Relaxed surfaces of InSeSb (P-3m1)

Miller indices refer to the conventional cell with roughly a = 4.1 Å, c = 12.6 Å. A slab's termination, or an adsorbate's site, needn't be the most stable one. Unless it was free, the lattice is the bulk crystal's, which may come from another functional.

A (0001) slab (2 In, 2 Sb and 2 Se atoms), relaxed in r2SCAN+rVV10 with the first 2 atoms held:
6
Lattice="4.0592 0 0 -2.0296 3.5153 0 0 0 24.4274" pbc="T T F"
In 0 0 11.209
Se 0 2.344 12.46
Se 2.03 1.172 7.177
In 0 0 8.422
Sb 2.03 1.172 15.636
Sb 0 2.344 17.261

A (01-12) slab (10 In, 10 Sb and 10 Se atoms), relaxed in r2SCAN+rVV10 with the first 12 atoms held:
30
Lattice="4.0592 0 0 0 15.0072 0 0 0 29.4608" pbc="T T F"
In 2.03 2.879 12.524
Sb 2.03 7.883 12.523
Se 0 4.532 12.974
Se 0 13.768 13.381
In 2.03 0.415 13.831
Sb 2.03 10.418 13.832
In 0 4.526 15.63
Sb 0 9.53 15.629
Se 2.03 6.179 16.079
Se 2.03 0.408 16.487
In 0 2.062 16.936
Sb 0 12.065 16.937
Se 0 11.259 6.991
Sb 2.03 7.086 7.419
In 2.03 9.871 8.089
Sb 0 6.066 9.148
In 0 12.62 9.266
Se 2.03 1.628 10.189
Se 2.03 11.331 10.353
Sb 0 8.476 10.644
In 0 14.95 10.731
In 2.03 4.998 18.73
Sb 2.03 11.472 18.817
Se 0 8.617 19.107
Se 0 3.313 19.272
In 2.03 7.328 20.195
Sb 2.03 13.882 20.313
In 0 10.076 21.372
Sb 0 12.862 22.042
Se 2.03 8.689 22.47

A (01-15) slab (10 In, 10 Sb and 10 Se atoms), relaxed in r2SCAN+rVV10:
30
Lattice="4.0592 0 0 -2.0296 22.0165 0 0 0 25.6195" pbc="T T F"
Se 2.03 2.464 7.284
Sb 2.03 11.897 7.67
In 0 0.943 8.12
Se 0 5.349 9.301
Sb 0 10.916 9.366
In 2.03 3.692 9.684
Sb 0 13.771 9.732
Se 0 19.267 9.786
In 2.03 20.777 9.951
Se 2.03 8.134 11.367
In 0 6.471 11.712
Sb 2.03 13.747 11.795
Sb 2.03 16.601 11.801
In 2.03 1.924 11.862
Se 0 0.269 12.192
Se 0 10.957 13.427
In 2.03 9.302 13.758
Sb 0 16.641 13.819
Sb 0 19.495 13.824
In 0 4.755 13.908
Se 2.03 3.092 14.253
In 0 12.465 15.668
Se 2.03 13.975 15.834
In 2.03 7.533 15.935
Sb 2.03 19.471 15.887
Sb 0 0.31 16.253
Se 0 5.877 16.319
In 0 10.282 17.499
Sb 0 21.345 17.949
Se 2.03 8.762 18.336

A (10-13) slab (20 In, 20 Sb and 20 Se atoms), relaxed in r2SCAN+rVV10:
60
Lattice="8.1183 0 0 2.0296 16.9412 0 0 0 28.1913" pbc="T T F"
In 6.086 12.76 7.383
Sb 4.761 3.868 7.543
Sb 7.408 3.869 7.536
Se 6.086 9.758 7.646
Se 2.035 10.166 7.884
In 2.033 12.577 8.843
In 4.195 9.49 9.398
In 7.987 9.485 9.385
Sb 2.029 0.975 9.631
Se 4.2 13.598 9.617
Se 7.978 13.59 9.612
Sb 6.089 0.824 9.829
Se 8.138 6.927 10.047
Sb 4.138 2.857 10.145
Sb 8.038 2.858 10.137
Se 4.042 6.933 10.062
In 4.179 11.502 11.291
In 8.003 11.49 11.281
In 2.023 7.201 11.778
In 6.097 7.184 11.755
Sb 2.015 0.614 12.506
Sb 6.107 0.582 12.657
Sb 2.031 15.519 12.654
Sb 6.091 15.553 12.654
Se 2.022 4.768 12.828
Se 6.093 4.773 12.843
Se 2.026 11.807 12.838
Se 6.098 11.852 13.04
In 2.022 9.28 13.644
In 6.099 9.252 13.665
In 4.049 4.935 14.527
In 8.126 4.908 14.547
Se 4.05 2.336 15.151
Se 4.054 9.415 15.349
Se 8.122 2.381 15.353
Se 8.126 9.42 15.364
Sb 4.041 13.606 15.535
Sb 2.028 15.61 15.538
Sb 6.087 15.576 15.537
Sb 8.133 13.573 15.685
In 4.051 7.004 16.436
In 8.125 6.987 16.414
In 2.145 2.697 16.91
In 5.969 2.686 16.9
Sb 6.01 11.331 18.046
Se 2.01 7.26 18.145
Se 6.106 7.255 18.129
Sb 2.109 11.329 18.055
Sb 4.059 13.363 18.362
Se 2.17 0.598 18.58
Se 5.948 0.589 18.574
Sb 8.119 13.212 18.56
In 2.161 4.703 18.806
In 5.953 4.697 18.794
In 8.115 1.61 19.348
Se 8.113 4.021 20.307
Se 4.062 4.429 20.545
Sb 5.387 10.32 20.648
Sb 2.74 10.318 20.655
In 4.062 1.427 20.808
